Relaxed structures: Fm-3m NaCl(110) on R-3m RbPrSe2(10-14)

6 cells of NaCl(110) on 3 of RbPrSe2(10-14), with [1-1-1] along [20-2-1]; the film is strained by −2.3% and −3.4% in the plane and +2.4% along its normal. The learned potential PET-MAD placed the film on the substrate, for up to three pairs of terminations. DFT then relaxed up to 6 Å on each side of the interface, with the rest of the substrate held and the rest of the film rigid, and the same atoms of each slab alone.

The interface (60 Cl, 60 Na, 18 Pr, 18 Rb and 36 Se atoms), relaxed in r2SCAN+rVV10:
192
Lattice="0 9.3979 0 -13.1334 0 0 0 0 51.2" pbc="T T F"
Se -13.13 1.775 6.871
Se -8.753 1.775 6.871
Se -4.375 1.775 6.871
Rb -10.939 8.479 6.935
Rb -6.561 8.479 6.935
Rb -2.183 8.479 6.935
Pr -10.945 3.685 7.253
Pr -6.567 3.685 7.253
Pr -2.189 3.685 7.253
Se -8.755 5.785 7.262
Se -4.378 5.785 7.262
Se 0 5.785 7.262
Se -10.945 3.831 10.163
Se -6.567 3.831 10.163
Se -2.189 3.831 10.163
Rb -13.132 1.173 10.265
Rb -8.754 1.173 10.265
Rb -4.377 1.173 10.265
Pr -8.757 5.929 10.255
Pr -4.379 5.929 10.255
Pr -0.002 5.929 10.255
Se -10.949 7.962 10.451
Se -6.571 7.962 10.451
Se -2.193 7.962 10.451
Se -8.756 5.931 13.31
Se -4.378 5.931 13.31
Se 0 5.931 13.31
Rb -10.944 3.28 13.502
Rb -6.567 3.28 13.502
Rb -2.189 3.28 13.502
Pr -10.944 7.979 13.502
Pr -6.567 7.979 13.502
Pr -2.189 7.979 13.502
Se -8.756 0.629 13.695
Se -4.378 0.629 13.695
Se 0 0.629 13.695
Se -10.944 7.97 16.506
Se -6.567 7.97 16.506
Se -2.189 7.97 16.506
Pr -8.756 0.62 16.698
Pr -4.378 0.62 16.698
Pr 0 0.62 16.698
Rb -8.756 5.319 16.698
Rb -4.378 5.319 16.698
Rb 0 5.319 16.698
Se -10.944 2.668 16.891
Se -6.567 2.668 16.891
Se -2.189 2.668 16.891
Se -8.762 0.619 19.711
Se -4.358 0.636 19.726
Se -0.032 0.615 19.72
Rb -6.54 7.397 19.818
Pr -10.978 2.637 19.905
Pr -6.564 2.611 19.907
Se -8.755 4.717 19.906
Rb -10.949 7.425 19.908
Rb -2.233 7.359 19.928
Pr -2.178 2.699 19.951
Se -4.409 4.674 20.083
Se -13.128 4.758 20.074
Pr -8.755 4.9 22.716
Se -10.923 2.803 22.828
Se -6.691 2.739 22.994
Se -2.121 2.795 22.986
Pr -13.071 4.86 23.049
Se -6.579 6.806 23.045
Pr -4.486 4.809 23.056
Rb -0.097 0.024 23.178
Rb -4.306 0.131 23.153
Se -2.28 6.702 23.298
Se -10.878 6.852 23.327
Rb -8.775 0.1 23.404
Cl -12.47 4.631 25.985
Cl -5.137 4.779 26.003
Na -1.517 3.006 26.119
Na -7.411 3.149 26.084
Na -10.179 6.382 26.146
Cl -3.599 1.37 26.213
Cl -9.724 1.679 26.228
Na -2.965 6.544 26.17
Cl -7.894 7.894 26.308
Cl -0.852 8.174 26.302
Na -11.836 0.197 26.549
Na -5.725 9.283 26.519
Cl -8.796 4.755 28
Na -11.008 3.245 28.077
Na -6.597 6.284 28.08
Na -2.235 0.077 28.225
Cl -0.085 1.727 28.22
Na -4.397 3.177 28.175
Cl -2.234 4.76 28.178
Na -0.065 6.339 28.174
Cl -4.379 7.808 28.232
Na -8.805 0.085 28.273
Cl -6.62 1.677 28.264
Cl -10.971 7.849 28.316
Na -5.497 0.061 30.249
Cl -3.32 1.645 30.224
Cl -9.93 1.658 30.209
Na -7.75 3.225 30.208
Na -1.133 3.235 30.238
Cl -12.058 4.776 30.177
Cl -5.541 4.755 30.177
Na -9.841 6.302 30.223
Na -3.331 6.296 30.242
Cl -7.673 7.884 30.219
Cl -1.154 7.889 30.231
Na -12.114 0.077 30.252
Na -8.8 0.069 32.234
Na -2.234 0.069 32.234
Cl -6.612 1.635 32.234
Cl -0.045 1.635 32.234
Na -10.989 3.201 32.234
Na -4.423 3.201 32.234
Cl -8.8 4.768 32.234
Cl -2.234 4.768 32.234
Na -6.612 6.334 32.234
Na -0.045 6.334 32.234
Cl -10.989 7.9 32.234
Cl -4.423 7.9 32.234
Na -12.084 0.069 34.244
Na -5.517 0.069 34.244
Cl -9.895 1.635 34.244
Cl -3.328 1.635 34.244
Na -7.706 3.201 34.244
Na -1.139 3.201 34.244
Cl -12.084 4.768 34.244
Cl -5.517 4.768 34.244
Na -9.895 6.334 34.244
Na -3.328 6.334 34.244
Cl -7.706 7.9 34.244
Cl -1.139 7.9 34.244
Na -8.8 0.069 36.253
Na -2.234 0.069 36.253
Cl -6.612 1.635 36.253
Cl -0.045 1.635 36.253
Na -10.989 3.201 36.253
Na -4.423 3.201 36.253
Cl -8.8 4.768 36.253
Cl -2.234 4.768 36.253
Na -6.612 6.334 36.253
Na -0.045 6.334 36.253
Cl -10.989 7.9 36.253
Cl -4.423 7.9 36.253
Na -12.084 0.069 38.262
Na -5.517 0.069 38.262
Cl -9.895 1.635 38.262
Cl -3.328 1.635 38.262
Na -7.706 3.201 38.262
Na -1.139 3.201 38.262
Cl -12.084 4.768 38.262
Cl -5.517 4.768 38.262
Na -9.895 6.334 38.262
Na -3.328 6.334 38.262
Cl -7.706 7.9 38.262
Cl -1.139 7.9 38.262
Na -8.801 0.071 40.237
Na -2.235 0.071 40.237
Na -10.99 3.204 40.237
Na -4.423 3.204 40.237
Na -6.612 6.336 40.237
Na -0.046 6.336 40.237
Cl -6.609 1.635 40.291
Cl -0.043 1.635 40.291
Cl -8.798 4.767 40.291
Cl -2.232 4.767 40.291
Cl -10.987 7.9 40.291
Cl -4.42 7.9 40.291
Cl -9.893 1.638 42.242
Cl -3.326 1.638 42.242
Cl -12.082 4.771 42.242
Cl -5.515 4.771 42.242
Cl -7.704 7.903 42.242
Cl -1.137 7.903 42.242
Na -12.081 0.07 42.354
Na -5.515 0.07 42.354
Na -7.704 3.203 42.354
Na -1.137 3.203 42.354
Na -9.893 6.336 42.354
Na -3.326 6.336 42.354
Na -8.799 0.072 44.118
Na -2.232 0.072 44.118
Na -10.988 3.204 44.118
Na -4.421 3.204 44.118
Na -6.61 6.337 44.118
Na -0.043 6.337 44.118
Cl -6.607 1.637 44.329
Cl -0.04 1.637 44.329
Cl -8.796 4.769 44.329
Cl -2.229 4.769 44.329
Cl -10.985 7.902 44.329
Cl -4.418 7.902 44.329

The strained slab of Fm-3m NaCl(110) alone (60 Cl and 60 Na atoms), relaxed in r2SCAN+rVV10:
120
Lattice="0 9.3979 0 -13.1334 0 0 0 0 32" pbc="T T F"
Cl -9.9 1.642 6.92
Cl -3.333 1.642 6.92
Cl -12.089 4.774 6.92
Cl -5.522 4.774 6.92
Cl -7.711 7.907 6.92
Cl -1.145 7.907 6.92
Na -12.091 0.077 7.13
Na -5.525 0.077 7.13
Na -7.714 3.21 7.13
Na -1.147 3.21 7.13
Na -9.902 6.342 7.13
Na -3.336 6.342 7.13
Na -8.807 0.077 8.895
Na -2.241 0.077 8.895
Na -10.996 3.209 8.895
Na -4.43 3.209 8.895
Na -6.619 6.342 8.895
Na -0.052 6.342 8.895
Cl -6.619 1.643 9.006
Cl -0.052 1.643 9.006
Cl -8.808 4.776 9.006
Cl -2.241 4.776 9.006
Cl -10.997 7.909 9.006
Cl -4.43 7.909 9.006
Na -12.092 0.077 11.008
Na -5.526 0.077 11.008
Cl -9.902 1.641 10.959
Cl -3.335 1.641 10.959
Na -7.715 3.209 11.008
Na -1.148 3.209 11.008
Cl -12.091 4.774 10.959
Cl -5.524 4.774 10.959
Na -9.904 6.342 11.008
Na -3.337 6.342 11.008
Cl -7.713 7.906 10.959
Cl -1.146 7.906 10.959
Na -8.809 0.075 12.985
Na -2.242 0.075 12.985
Cl -6.62 1.641 12.985
Cl -0.053 1.641 12.985
Na -10.997 3.208 12.985
Na -4.431 3.208 12.985
Cl -8.809 4.774 12.985
Cl -2.242 4.774 12.985
Na -6.62 6.34 12.985
Na -0.053 6.34 12.985
Cl -10.997 7.906 12.985
Cl -4.431 7.906 12.985
Na -12.092 0.075 14.995
Na -5.525 0.075 14.995
Cl -9.903 1.641 14.995
Cl -3.336 1.641 14.995
Na -7.714 3.208 14.995
Na -1.147 3.208 14.995
Cl -12.092 4.774 14.995
Cl -5.525 4.774 14.995
Na -9.903 6.34 14.995
Na -3.336 6.34 14.995
Cl -7.714 7.906 14.995
Cl -1.147 7.906 14.995
Na -8.809 0.075 17.004
Na -2.242 0.075 17.004
Cl -6.62 1.641 17.004
Cl -0.053 1.641 17.004
Na -10.997 3.208 17.004
Na -4.431 3.208 17.004
Cl -8.809 4.774 17.004
Cl -2.242 4.774 17.004
Na -6.62 6.34 17.004
Na -0.053 6.34 17.004
Cl -10.997 7.906 17.004
Cl -4.431 7.906 17.004
Na -12.092 0.075 19.013
Na -5.525 0.075 19.013
Cl -9.903 1.641 19.013
Cl -3.336 1.641 19.013
Na -7.714 3.208 19.013
Na -1.147 3.208 19.013
Cl -12.092 4.774 19.013
Cl -5.525 4.774 19.013
Na -9.903 6.34 19.013
Na -3.336 6.34 19.013
Cl -7.714 7.906 19.013
Cl -1.147 7.906 19.013
Na -8.809 0.078 20.988
Na -2.243 0.078 20.988
Cl -6.617 1.641 21.042
Cl -0.051 1.641 21.042
Na -10.998 3.21 20.988
Na -4.431 3.21 20.988
Cl -8.806 4.774 21.042
Cl -2.24 4.774 21.042
Na -6.62 6.343 20.988
Na -0.054 6.343 20.988
Cl -10.995 7.906 21.042
Cl -4.428 7.906 21.042
Cl -9.901 1.644 22.993
Cl -3.334 1.644 22.993
Cl -12.09 4.777 22.993
Cl -5.523 4.777 22.993
Cl -7.712 7.91 22.993
Cl -1.145 7.91 22.993
Na -12.089 0.077 23.105
Na -5.523 0.077 23.105
Na -7.712 3.209 23.105
Na -1.145 3.209 23.105
Na -9.901 6.342 23.105
Na -3.334 6.342 23.105
Na -8.807 0.078 24.869
Na -2.24 0.078 24.869
Na -10.996 3.211 24.869
Na -4.429 3.211 24.869
Na -6.618 6.343 24.869
Na -0.051 6.343 24.869
Cl -6.615 1.643 25.08
Cl -0.048 1.643 25.08
Cl -8.804 4.776 25.08
Cl -2.237 4.776 25.08
Cl -10.993 7.908 25.08
Cl -4.426 7.908 25.08
